Relaxed structures from a DFT study of an N vacancy near the interface of Si3N4 on the polar faces of Al0.25Ga0.75N

They can include metastable forms and reference structures, such as a clean host or a free molecule. Learned potentials proposed many of the starting structures, and made any amorphous part.

A periodic cell (Al40Ga110H42N291Si100, charge +1), relaxed in HSE06:
583
Lattice="11.0371 11.4701 0 -11.9201 11.4701 0 -0.3003 -0.2072 23.7841" pbc="T T T"
H -4.202 10.306 0.025
H 7.264 10.331 0.02
N 0.081 6.601 0.519
N -1.699 12.638 0.497
N 9.77 12.667 0.467
N -2.818 15.809 0.476
N -0.427 18.079 0.5
N -2.298 4.405 0.68
N 3.3 5.704 0.721
N -6.042 16.573 0.725
N 0.76 3.53 0.837
N 2.163 8.877 0.813
N -0.899 9.663 0.818
N -7.18 11.059 0.774
N 4.319 11.085 0.771
N -4.952 13.442 0.76
N 6.564 13.45 0.803
N -8.123 14.138 0.83
N 3.418 14.182 0.836
N 5.66 16.497 0.765
N 1.677 20.349 0.838
N -1.365 21.132 0.817
N -3.154 7.369 0.92
N -6.225 8.035 0.912
N 1.211 11.871 0.948
N 0.349 14.981 0.856
N -3.643 18.836 0.857
N 5.24 8.062 0.986
N -4.006 10.419 1.007
N 7.474 10.423 1.002
N -10.285 11.859 0.967
N 2.665 17.271 0.955
Ga -3.199 13.95 1.204
Ga 8.314 13.963 1.245
Ga -4.168 17.016 1.232
Al 0.412 1.661 1.349
Ga 1.841 7.022 1.268
Ga -1.319 7.845 1.332
Al -2.221 10.943 1.327
Al 9.258 10.964 1.308
Ga -6.252 14.671 1.336
Ga -1.01 16.312 1.315
Ga -1.802 19.305 1.307
Ga -0.529 4.861 1.397
Ga -3.639 5.572 1.444
Al 0.853 10.172 1.41
Ga -5.395 11.736 1.418
Ga 6.107 11.751 1.432
Ga 2.935 12.369 1.432
Al -0.015 13.136 1.369
Ga 5.265 14.663 1.405
Ga 1.335 18.499 1.357
Al 0.389 21.632 1.421
Ga 2.575 4.026 1.468
Ga -4.484 8.624 1.545
Ga -7.582 9.306 1.492
Ga 3.912 9.37 1.517
Ga -8.561 12.316 1.458
Ga 2.164 15.562 1.473
Al 4.327 17.735 1.451
Ga 7.01 8.642 1.553
Al 4.817 6.353 1.663
N -2.246 10.921 3.234
N 9.23 10.933 3.227
N -3.136 13.971 3.21
N -0.985 16.301 3.24
N -4.13 16.998 3.229
N 0.367 1.753 3.266
N -2.678 2.512 3.253
N -0.508 4.839 3.305
N 1.792 7.066 3.27
N -1.355 7.829 3.287
N 0.873 10.053 3.314
N -0.079 13.211 3.271
N -6.267 14.785 3.315
N -1.832 19.296 3.265
N 0.414 21.53 3.327
N 2.585 4.079 3.381
N -3.646 5.544 3.366
N -7.583 9.309 3.417
N 3.903 9.33 3.433
N -5.397 11.666 3.361
N 6.09 11.673 3.376
N -8.43 12.415 3.392
N 3.054 12.424 3.379
N 5.226 14.789 3.361
N 2.136 15.52 3.41
N 4.386 17.793 3.371
N 1.282 18.568 3.354
N 4.79 6.338 3.478
N -4.523 8.604 3.45
N 6.947 8.608 3.455
Ga -0.923 9.639 3.929
Ga -10.239 11.899 3.919
Ga 1.253 11.904 3.916
Ga -1.825 12.706 3.926
Ga 9.661 12.706 3.939
Ga -4.929 13.475 3.905
Ga 6.564 13.483 3.934
Ga 0.351 14.989 3.94
Ga -2.746 15.756 3.89
Al 2.599 17.296 3.918
Ga -3.601 18.776 3.933
Ga -1.381 21.1 3.921
Ga 0.8 3.512 3.963
Ga -2.275 4.282 3.954
Al 3.027 5.815 4.007
Ga -0.01 6.596 3.965
Ga -3.139 7.335 3.977
Al -6.26 8.071 4.014
Al 2.152 8.835 3.976
Ga -4.025 10.427 3.967
Ga 7.462 10.434 3.974
Ga -7.134 11.128 4.037
Ga 4.349 11.156 4.046
Ga -8.008 14.213 3.98
Ga 3.465 14.224 3.993
Al -5.819 16.5 3.961
Al 5.65 16.524 3.977
Ga -0.488 18.058 3.958
Al 1.693 20.308 3.992
Al 5.221 8.112 4.057
N -5.81 16.504 5.842
N 2.557 17.311 5.842
N -1.379 1.222 5.889
N 0.781 3.539 5.911
N -2.221 4.298 5.899
N 2.989 5.835 5.885
N -0.014 6.557 5.916
N -3.137 7.356 5.91
N -6.284 8.125 5.891
N 5.194 8.132 5.916
N -9.316 8.843 5.891
N 2.164 8.832 5.878
N -0.94 9.647 5.874
N -4.056 10.451 5.915
N 7.425 10.451 5.921
N -10.228 11.923 5.889
N 1.254 11.922 5.884
N -1.828 12.694 5.876
N -4.937 13.424 5.878
N 6.55 13.426 5.902
N -8.028 14.219 5.917
N 3.454 14.218 5.93
N 0.326 15.012 5.896
N -2.679 15.768 5.851
N 5.668 16.511 5.859
N -0.479 18.017 5.912
N -3.591 18.812 5.878
N -1.389 21.111 5.871
N -7.11 11.123 5.982
N 4.368 11.128 5.99
Ga -2.713 2.495 6.515
Ga 2.566 4.034 6.543
Al -0.49 4.8 6.517
Ga -3.603 5.555 6.499
Ga -6.706 6.316 6.515
Ga 4.784 6.315 6.522
Al 1.717 7.094 6.515
Ga -1.361 7.869 6.526
Ga -4.501 8.64 6.504
Ga 6.989 8.639 6.504
Al -7.586 9.357 6.522
Al 3.889 9.365 6.53
Ga -10.651 10.135 6.543
Ga 0.832 10.139 6.542
Ga -2.269 10.914 6.536
Ga 9.214 10.911 6.543
Al -5.373 11.679 6.526
Al 6.109 11.681 6.536
Ga -0.06 13.205 6.541
Ga -3.163 13.968 6.491
Ga -6.251 14.721 6.528
Ga 5.228 14.727 6.535
Ga 2.122 15.52 6.512
Al -0.947 16.265 6.499
Ga -4.044 17.02 6.488
Al 1.274 18.556 6.48
Ga -1.813 19.33 6.513
Ga 0.385 1.73 6.557
Ga -8.468 12.426 6.56
Ga 3.009 12.435 6.566
N -0.485 4.791 8.412
N -3.651 5.552 8.432
N 1.722 7.098 8.393
N -4.534 8.626 8.446
N 6.947 8.624 8.444
N -7.559 9.326 8.411
N 3.915 9.329 8.415
N -5.385 11.687 8.429
N 6.096 11.685 8.436
N -3.167 13.973 8.435
N -0.936 16.258 8.398
N -4.096 17.021 8.42
N 1.279 18.562 8.37
N 0.416 1.7 8.524
N -2.719 2.5 8.454
N 2.61 4.003 8.49
N -6.654 6.313 8.473
N 4.826 6.312 8.473
N -1.372 7.907 8.466
N -10.636 10.186 8.513
N 0.844 10.189 8.511
N -2.27 10.914 8.486
N 9.212 10.912 8.492
N -8.498 12.469 8.519
N 2.979 12.471 8.523
N -0.028 13.171 8.512
N -6.292 14.752 8.482
N 5.19 14.753 8.49
N 2.165 15.478 8.473
N -1.821 19.376 8.456
Ga -2.279 4.31 9.029
Ga -0.044 6.601 9.033
Ga -3.166 7.359 9.015
Al -6.257 8.088 9.028
Al 5.221 8.091 9.026
Ga -2.724 15.778 9.019
Al -5.815 16.5 9.049
Ga -0.486 18.071 9.015
Ga -3.607 18.826 9.013
Ga -1.391 1.233 9.111
Ga 0.84 3.513 9.137
Al -5.373 5.032 9.052
Ga 3.019 5.814 9.095
Ga -9.328 8.853 9.106
Ga 2.149 8.862 9.12
Ga -4.055 10.409 9.083
Ga 7.428 10.407 9.086
Ga -7.168 11.131 9.065
Ga 4.309 11.136 9.066
Ga -1.836 12.707 9.097
Ga -4.94 13.468 9.088
Ga 6.54 13.468 9.093
Al -8.022 14.223 9.108
Al 3.453 14.229 9.099
Ga 0.397 14.986 9.118
Ga 2.576 17.285 9.086
Ga -0.922 9.693 9.185
Al -10.204 11.92 9.163
Al 1.271 11.924 9.159
Ga -1.363 21.157 9.186
N -5.352 5.001 10.945
N -3.139 7.382 10.922
N -6.269 8.085 10.915
N 5.206 8.09 10.912
N -2.729 15.786 10.941
N -5.797 16.472 10.939
N -0.465 18.117 10.939
N -3.583 18.853 10.92
N -2.283 4.314 10.952
N 2.959 5.845 11.037
N -0.023 6.643 10.951
N -4.053 10.415 11.047
N 7.429 10.411 11.047
N -7.213 11.048 11.005
N 4.264 11.051 11.003
N -1.856 12.77 11.041
N -8.018 14.236 11.003
N 3.459 14.237 10.997
N 2.52 17.316 11.034
N -1.41 1.294 11.053
N 0.818 3.497 11.13
N -9.304 8.807 11.074
N 2.169 8.815 11.083
N -10.236 11.921 11.082
N 1.238 11.925 11.08
N -4.883 13.455 11.058
N 6.597 13.451 11.061
N 0.376 14.972 11.117
N -0.929 9.757 11.203
N -1.365 21.222 11.206
Ga -0.512 4.866 11.531
Ga -0.956 16.341 11.513
Al 0.354 1.706 11.648
Al -2.692 2.579 11.579
Ga -3.619 5.621 11.584
Ga -6.698 6.273 11.559
Ga 4.779 6.277 11.553
Ga -1.387 7.903 11.604
Ga -4.498 8.598 11.564
Ga 6.977 8.597 11.565
Al -7.555 9.265 11.599
Al 3.921 9.271 11.6
Ga -5.459 11.643 11.6
Ga 6.023 11.639 11.594
Al -0.092 13.183 11.635
Al -3.135 14.054 11.572
Ga -6.254 14.702 11.632
Ga 5.226 14.698 11.626
Ga -4.065 17.092 11.574
Ga -1.829 19.371 11.604
Al 1.663 7.077 11.678
Ga -2.352 11.033 11.747
Ga -8.45 12.436 11.708
Ga 3.027 12.438 11.7
Al 1.221 18.545 11.675
Ga 2.603 4.059 11.787
Ga 9.13 11.026 11.756
Ga 2.164 15.531 11.774
Ga -10.538 10.119 11.865
Ga 0.929 10.127 11.871
H 0.25 1.498 13.228
H -0.208 12.98 13.215
H -8.238 12.589 13.287
H 3.243 12.586 13.281
N -2.534 2.946 13.386
N 5.001 6.12 13.445
N -5.824 11.518 13.436
N 5.66 11.499 13.428
N -2.969 14.429 13.379
N -1.131 16.685 13.437
N -0.683 5.203 13.456
N -3.402 5.772 13.499
N -6.464 6.109 13.457
N 1.377 7.173 13.544
N -1.499 7.821 13.495
N -4.504 8.284 13.451
N 6.962 8.285 13.454
N 4.033 8.709 13.55
N -3.857 17.242 13.487
N -1.95 19.29 13.499
N -7.426 8.691 13.552
N 0.935 18.639 13.551
N 2.948 4.29 13.661
N -6.346 14.627 13.734
N 5.137 14.608 13.732
N 2.523 15.753 13.65
N -9.9 9.846 13.815
N 1.526 9.854 13.832
N -2.901 11.494 13.808
N 8.582 11.473 13.809
H -0.016 4.542 13.881
Si -2.327 4.568 13.931
H -7.221 9.624 13.942
H 4.244 9.639 13.942
H -5.377 14.887 13.942
H 6.109 14.86 13.94
H -0.461 16.022 13.853
Si -2.771 16.053 13.918
Si -3.092 7.416 14.011
Si -5.993 7.622 14.043
Si 5.464 7.631 14.04
Si -3.546 18.883 14.009
Si -0.226 6.848 14.113
Si -0.674 18.321 14.114
Si -7.374 16.144 14.214
Si 4.121 16.124 14.214
H 0.466 2.653 14.305
Si 2.353 8.374 14.311
H 0.024 14.134 14.268
Si 1.937 19.826 14.316
H -2.166 11.002 14.364
H 9.325 10.984 14.359
Si -4.523 11.214 14.499
Si 6.959 11.19 14.493
Si -6.299 12.849 14.473
Si 5.182 12.827 14.459
Si -3.079 13.214 14.562
Si 8.408 13.195 14.569
N 0.566 3.393 15.009
N 0.123 14.878 14.97
Si 2.184 3.915 15.133
Si -10.563 10.619 15.118
Si 0.863 10.622 15.138
Si 1.743 15.387 15.111
N -4.647 12.883 15.159
N 6.83 12.858 15.158
N -10.368 12.287 15.42
N 1.066 12.296 15.401
N -1.234 22.137 15.52
N -2.27 4.318 15.597
N -0.839 10.693 15.568
N -2.699 15.818 15.587
N -3.023 7.87 15.717
N -8.523 14.236 15.712
N 2.922 14.222 15.711
N -3.486 19.303 15.721
N -1.367 1.841 15.766
N -5.79 7.676 15.753
N 5.648 7.672 15.751
N -4.881 10.211 15.81
N 6.582 10.178 15.792
N -7.238 11.977 15.791
N 4.22 11.959 15.767
N -1.831 13.343 15.782
N -0.401 6.799 15.863
N -7.22 16.349 15.941
N 4.271 16.303 15.948
N -0.852 18.249 15.872
Si -0.853 3.462 16.018
N -8.67 8.054 16.007
N 2.765 8.099 15.996
Si -1.286 14.956 15.978
Si -0.082 0.815 16.142
Si 2.582 12.661 16.142
H -2.428 5.108 16.205
Si -0.551 12.317 16.157
Si -8.865 12.68 16.169
H -2.881 16.593 16.208
N 1.52 16.74 16.24
N 1.94 5.268 16.255
Si -4.448 8.614 16.296
Si 7.008 8.581 16.296
Si -7.105 7.95 16.746
Si 4.33 7.959 16.741
N -10.203 10.011 16.749
Si -1.683 7.593 16.751
N 1.237 10.062 16.791
Si -6.201 10.901 16.805
Si 5.263 10.874 16.777
Si 4.095 14.814 16.843
Si -7.349 14.862 16.838
Si -2.155 19.025 16.77
H 5.974 13.528 16.926
Si 0.482 5.764 16.999
H -5.448 13.584 16.982
Si 0.076 17.251 16.989
Si 3.433 5.42 17.062
Si 3.012 16.872 17.051
Si -0.817 21.659 17.136
Si -0.416 10.242 17.187
Si -8.967 9.174 17.448
Si 2.478 9.188 17.45
N -7.24 9.596 17.374
N 4.212 9.607 17.373
N -0.793 15.649 17.438
N -0.412 4.218 17.465
N 5.25 13.829 17.584
N -6.187 13.901 17.609
H -4.692 6.052 17.7
H -5.138 17.406 17.748
N -1.22 8.939 17.8
N -9.258 12.837 17.829
N 2.16 12.83 17.793
N -1.636 20.377 17.782
N -0.138 0.308 17.857
N -2.099 6.431 17.935
N 3.976 6.76 17.947
N -0.667 11.852 17.9
N 3.619 18.182 17.949
N 3.522 4.033 18.048
N -4.413 8.792 18.015
N 7.06 8.754 18.009
N 6.412 11.585 18.033
N -2.557 17.877 17.977
N -5.111 11.633 18.078
N 3.054 15.482 18.06
H -9.876 12.134 18.203
H 1.655 12.071 18.221
N 0.55 6.783 18.421
H -3.037 13.599 18.433
H 8.344 13.605 18.415
N 0.163 18.237 18.425
Si -3.566 5.994 18.645
Si 7.366 10.341 18.732
Si -4.04 17.361 18.724
Si -4.146 10.386 18.753
Si -9.092 14.209 18.84
Si 2.241 14.202 18.799
Si -1.424 3.889 18.893
Si -1.746 15.419 18.859
N -1.834 2.206 18.954
Si 5.484 12.745 19.009
Si -6.117 12.83 19.069
N -3.441 15.822 19.128
N -3.121 4.437 19.2
Si -0.933 6.485 19.22
N -9.355 8.852 19.19
N 2.088 8.86 19.187
Si -1.354 18.008 19.218
Si -1.121 0.682 19.256
N 8.979 10.669 19.348
N -2.421 13.689 19.252
N -2.522 10.654 19.412
Si -1.569 12.109 19.38
Si -1.383 9.276 19.506
Si -1.8 20.778 19.483
Si -4.979 8.13 19.571
Si 6.485 8.099 19.575
Si 4.181 6.335 19.685
Si 3.841 17.754 19.667
Si 1.528 7.301 19.775
N 4.559 11.407 19.815
N 0.859 14.496 19.831
Si 1.166 18.744 19.782
N 1.483 3.038 19.9
N -0.523 4.949 19.925
N -6.933 11.358 19.851
N -7.767 13.759 19.888
N -0.922 16.471 19.921
N 3.369 13.771 19.995
N 4.987 16.378 20.025
N 2.462 5.908 20.111
N -3.989 6.86 20.1
N -6.584 7.924 20.129
N 4.859 7.984 20.104
N -6.699 16.582 20.113
N 2.129 17.335 20.118
N -4.429 18.311 20.125
N -1.587 7.749 20.174
N -4.84 9.748 20.193
N 6.661 9.734 20.179
N 5.962 13.956 20.223
N -2.013 19.26 20.176
Si -4.369 4.054 20.292
N -5.379 13.966 20.34
N -0.025 9.874 20.443
Si -9.729 10.08 20.428
Si 1.726 10.06 20.435
N -9.729 11.824 20.361
N 1.718 11.784 20.361
Si -3.88 14.734 20.365
N -0.44 21.379 20.425
Si 1.171 4.674 20.46
Si 0.736 16.135 20.477
Si 4.796 9.735 20.647
Si 4.462 14.839 20.61
Si -6.696 9.726 20.675
Si -8.09 12.239 20.655
Si 3.354 12.201 20.659
Si -6.847 15.05 20.667
Si 1.131 1.59 20.895
Si 0.726 13.065 20.915
H -0.811 22.178 20.948
N -0.492 0.951 20.96
H -0.382 10.667 20.984
N -0.885 12.35 21.033
Si -2.794 7.357 21.321
Si -3.231 18.822 21.298
N 0.67 7.381 21.428
H 0.115 8.235 21.409
N 0.254 18.822 21.395
H -0.282 19.688 21.354
N 3.147 9.893 21.531
N -8.344 9.856 21.556
Si -4.209 10.072 21.782
Si 7.278 10.06 21.772
N -4.127 4.322 22.033
N 7.95 11.72 22.024
N -3.493 11.728 22.058
N -2.382 17.418 22.135
N 0.788 4.809 22.183
N -1.933 6.013 22.218
N -3.275 8.721 22.19
N 8.213 8.707 22.19
N 0.369 16.291 22.188
N -5.94 10.142 22.28
N 5.549 10.128 22.263
H 7.142 12.265 22.343
N -7.847 12.41 22.339
N 3.679 12.406 22.332
N 4.092 15.116 22.269
N -7.733 15.151 22.253
Si -1.662 1.242 22.364
N 1.571 2.205 22.442
N -1.383 3.026 22.384
H -6.001 6.144 22.395
Si -2.013 12.642 22.441
N 1.311 13.756 22.393
N -1.596 14.397 22.403
Si -2.802 15.692 22.449
Si -0.172 6.218 22.473
H 4.527 6.311 22.46
H -4.265 12.24 22.501
Si -0.611 17.683 22.468
Si -2.526 4.396 22.691
Si -7.434 10.809 22.808
Si 4.076 10.82 22.802
Si 5.335 16.224 22.793
Si 0.336 3.334 22.889
Si -8.62 13.8 22.899
Si 3.039 13.873 22.898
Si 0.05 14.799 22.922
Si 4.303 5.082 23.229
H 1.948 8.716 23.578
H -1.264 9.436 23.581
H -3.981 18.892 23.645
H 1.45 20.14 23.602
H -1.711 20.911 23.578
H -3.511 7.333 23.696
H -6.496 7.88 23.677
H 4.954 7.842 23.75
